Relaxed structures: I41/amd Sn(110) on Fm-3m ErAs(100)

5 cells of Sn(110) on 4 of ErAs(100), with [1-10] along [011]; the film is strained by +1.9% and −1.7% in the plane and +0.2% along its normal. The learned potential PET-MAD placed the film on the substrate, for up to three pairs of terminations. DFT then relaxed up to 6 Å on each side of the interface, with the rest of the substrate held and the rest of the film rigid, and the same atoms of each slab alone.

The interface (As20Er20Sn30), relaxed in r2SCAN+rVV10:
70
Lattice="-8.1156 0 0 -4.0578 -8.1156 0 0 0 38.4" pbc="T T F"
As -10.147 -6.083 6.798
As -6.089 -6.083 6.798
As -6.089 -2.025 6.798
As -2.031 -2.025 6.798
Er -8.119 -8.111 6.945
Er -4.061 -8.111 6.945
Er -8.119 -4.053 6.945
Er -4.061 -4.053 6.945
Er -10.147 -6.085 9.748
Er -6.089 -6.085 9.748
Er -6.089 -2.027 9.748
Er -2.031 -2.027 9.748
As -8.119 -8.114 9.78
As -4.061 -8.114 9.78
As -8.119 -4.056 9.78
As -4.061 -4.056 9.78
As -10.145 -6.087 12.671
As -6.087 -6.087 12.671
Er -8.116 -4.058 12.671
Er -4.058 -4.058 12.671
As -6.087 -2.029 12.671
As -2.029 -2.029 12.671
Er -4.058 0 12.671
Er 0 0 12.671
As -8.107 -8.111 15.534
Er -10.137 -6.091 15.546
Er -6.07 -6.084 15.538
As -8.105 -4.058 15.533
As -4.054 -4.06 15.526
Er -6.071 -2.032 15.541
Er -2.022 -2.027 15.543
As -8.109 -0.008 15.537
Er -8.133 -4.063 18.336
Er -4.031 -4.052 18.334
Er -4.056 -0.015 18.343
Er -4.063 -8.107 18.352
As -10.155 -6.096 18.467
As -6.104 -6.074 18.474
As -6.104 -2.026 18.493
As -2.038 -2.033 18.454
Sn -4.659 -5.758 21.112
Sn -4.622 -2.429 21.142
Sn -8.589 -7.288 21.375
Sn -0.494 -0.774 21.406
Sn -8.58 -4.008 21.462
Sn -6.774 -5.842 23.239
Sn -6.758 -2.53 23.249
Sn -10.834 -7.397 23.275
Sn -2.741 -4.242 23.277
Sn -2.746 -1.025 23.26
Sn -4.941 -0.619 25.337
Sn -4.899 -7.204 25.38
Sn -8.974 -5.503 25.367
Sn -4.92 -3.9 25.365
Sn -8.96 -2.327 25.369
Sn -7.083 -7.576 27.396
Sn -3.025 -5.953 27.396
Sn -7.083 -4.33 27.396
Sn -3.025 -2.707 27.396
Sn -7.083 -1.083 27.396
Sn -9.11 -6.777 29.522
Sn -5.053 -5.154 29.522
Sn -9.11 -3.531 29.522
Sn -5.053 -1.907 29.522
Sn -0.995 -0.284 29.522
Sn -11.141 -7.583 31.527
Sn -7.083 -5.96 31.527
Sn -3.025 -4.337 31.527
Sn -7.083 -2.714 31.527
Sn -3.025 -1.091 31.527

The strained slab of I41/amd Sn(110) alone (Sn30), relaxed in r2SCAN+rVV10:
30
Lattice="-8.1156 0 0 -4.0578 -8.1156 0 0 0 24" pbc="T T F"
Sn -8.643 -7.36 6.846
Sn -4.586 -5.737 6.846
Sn -8.642 -4.113 6.846
Sn -4.585 -2.489 6.845
Sn -0.528 -0.867 6.847
Sn -10.903 -7.495 8.768
Sn -6.845 -5.873 8.768
Sn -2.788 -4.249 8.767
Sn -6.845 -2.626 8.768
Sn -2.788 -1.003 8.768
Sn -4.834 -7.197 10.998
Sn -8.892 -5.574 10.998
Sn -4.834 -3.951 10.998
Sn -8.892 -2.328 10.998
Sn -4.834 -0.705 10.999
Sn -7.049 -7.507 12.998
Sn -2.991 -5.884 12.998
Sn -7.049 -4.261 12.998
Sn -2.991 -2.638 12.998
Sn -7.049 -1.014 12.998
Sn -9.076 -6.708 15.123
Sn -5.018 -5.085 15.123
Sn -9.076 -3.462 15.123
Sn -5.018 -1.839 15.123
Sn -0.961 -0.215 15.123
Sn -11.107 -7.514 17.128
Sn -7.049 -5.891 17.128
Sn -2.991 -4.268 17.128
Sn -7.049 -2.645 17.128
Sn -2.991 -1.022 17.128
